Relaxed crystal structures

Ca3Ga2Sn2SiO12 (I41/acd), relaxed in HSE06:
{"group": "I4_1/acd", "origin": 2, "cell": {"a": 12.553, "c": 12.349}, "sites": [["Ca", "8b", 0, 0.25, 0.125], ["Ca", "16e", 0.1243, 0, 0.25], ["Ga", "16e", 0.374, 0, 0.25], ["Sn", "16c", 0, 0, 0], ["Si", "8a", 0, 0.25, 0.375], ["O", "32g", 0.0292, 0.0556, 0.6515], ["O", "32g", 0.0448, 0.1574, 0.957], ["O", "32g", 0.1511, 0.0265, 0.4494]]}

Ca3Ga2Ge2SiO12 (I41/acd), relaxed in HSE06:
{"group": "I4_1/acd", "origin": 2, "cell": {"a": 12.205, "c": 11.996}, "sites": [["Ca", "8b", 0, 0.25, 0.125], ["Ca", "16e", 0.123, 0, 0.25], ["Ga", "16e", 0.3731, 0, 0.25], ["Ge", "16c", 0, 0, 0], ["Si", "8a", 0, 0.25, 0.375], ["O", "32g", 0.0291, 0.0507, 0.6438], ["O", "32g", 0.0421, 0.1523, 0.9585], ["O", "32g", 0.1439, 0.0247, 0.454]]}

Ca3Pb2Ga2SiO12 (I41/acd), relaxed in HSE06:
{"group": "I4_1/acd", "origin": 2, "cell": {"a": 12.742, "c": 12.52}, "sites": [["Ca", "8b", 0, 0.25, 0.125], ["Ca", "16e", 0.1242, 0, 0.25], ["Ga", "16e", 0.3742, 0, 0.25], ["Pb", "16c", 0, 0, 0], ["Si", "8a", 0, 0.25, 0.375], ["O", "32g", 0.0296, 0.0583, 0.6555], ["O", "32g", 0.0497, 0.162, 0.9564], ["O", "32g", 0.155, 0.0272, 0.4464]]}

Ca3Al2Sn2SiO12 (I41/acd), relaxed in HSE06:
{"group": "I4_1/acd", "origin": 2, "cell": {"a": 12.416, "c": 12.281}, "sites": [["Ca", "8b", 0, 0.25, 0.125], ["Ca", "16e", 0.1251, 0, 0.25], ["Al", "16e", 0.3746, 0, 0.25], ["Sn", "16c", 0, 0, 0], ["Si", "8a", 0, 0.25, 0.375], ["O", "32g", 0.0323, 0.0523, 0.6532], ["O", "32g", 0.0471, 0.1581, 0.9582], ["O", "32g", 0.1527, 0.0315, 0.451]]}

Ca3Ga2Sn2GeO12 (I41/acd), relaxed in HSE06:
{"group": "I4_1/acd", "origin": 2, "cell": {"a": 12.602, "c": 12.503}, "sites": [["Ca", "8b", 0, 0.25, 0.125], ["Ca", "16e", 0.1255, 0, 0.25], ["Ga", "16e", 0.3749, 0, 0.25], ["Sn", "16c", 0, 0, 0], ["Ge", "8a", 0, 0.25, 0.375], ["O", "32g", 0.029, 0.0533, 0.6511], ["O", "32g", 0.0506, 0.1551, 0.9641], ["O", "32g", 0.1505, 0.0291, 0.4493]]}

Ca3Ga2Hf2SiO12 (I41/acd), relaxed in HSE06:
{"group": "I4_1/acd", "origin": 2, "cell": {"a": 12.627, "c": 12.423}, "sites": [["Ca", "8b", 0, 0.25, 0.125], ["Ca", "16e", 0.1249, 0, 0.25], ["Ga", "16e", 0.3743, 0, 0.25], ["Hf", "16c", 0, 0, 0], ["Si", "8a", 0, 0.25, 0.375], ["O", "32g", 0.0293, 0.0564, 0.653], ["O", "32g", 0.0425, 0.1568, 0.956], ["O", "32g", 0.152, 0.0278, 0.4487]]}
